Relaxed crystal structures

YNb3O6 (R-3c), relaxed in r2SCAN:
{"group": "R-3c", "cell": {"a": 5.053, "c": 34.635}, "sites": [["Y", "6b", 0, 0, 0], ["Nb", "18e", 0.3312, 0, 0.25], ["O", "36f", 0.6599, -0.0058, 0.2123]]}

LuNb3O6 (P63/mcm), relaxed in r2SCAN:
{"group": "P6_3/mcm", "cell": {"a": 5.053, "c": 11.32}, "sites": [["Lu", "2b", 0, 0, 0], ["Nb", "6g", 0.3379, 0, 0.25], ["O", "12k", 0.6746, 0, 0.1346]]}

Nb2O5 (Pba2), relaxed in r2SCAN:
{"group": "Pba2", "cell": {"a": 6.206, "b": 7.341, "c": 3.801}, "sites": [["Nb", "4c", 0.2757, 0.1202, 0.05], ["O", "4c", 0.3015, 0.1576, 0.5314], ["O", "4c", 0.6099, 0.1397, 0.0292], ["O", "2a", 0, 0, 0.0389]]}

LuNb4O8 (P-6m2), relaxed in r2SCAN:
{"group": "P-6m2", "cell": {"a": 5.865, "c": 5.664}, "sites": [["Lu", "1a", 0, 0, 0], ["Nb", "1f", "2/3", "1/3", 0.5], ["Nb", "3k", 0.1707, 0.8293, 0.5], ["O", "2h", "1/3", "2/3", 0.285], ["O", "6n", 0.8388, 0.1612, 0.2744]]}

LuNb3O6 (P-62m), relaxed in r2SCAN:
{"group": "P-62m", "cell": {"a": 5.044, "c": 5.699}, "sites": [["Lu", "1a", 0, 0, 0], ["Nb", "3g", 0.3379, 0, 0.5], ["O", "6i", 0.6763, 0, 0.2705]]}

ZrNb4O8 (P-6m2), relaxed in r2SCAN:
{"group": "P-6m2", "cell": {"a": 5.814, "c": 5.485}, "sites": [["Zr", "1a", 0, 0, 0], ["Nb", "1f", "2/3", "1/3", 0.5], ["Nb", "3k", 0.1698, 0.8302, 0.5], ["O", "2h", "1/3", "2/3", 0.2733], ["O", "6n", 0.8399, 0.1601, 0.2573]]}

LuNb3O6 (R-3), relaxed in r2SCAN:
{"group": "R-3", "cell": {"a": 8.386, "c": 14.194}, "sites": [["Lu", "6c", 0, 0, 0.2854], ["Nb", "18f", 0.9729, 0.7853, 0.0793], ["O", "18f", 0.3983, 0.1595, -0.0056], ["O", "18f", 0.0212, 0.204, 0.1728]]}
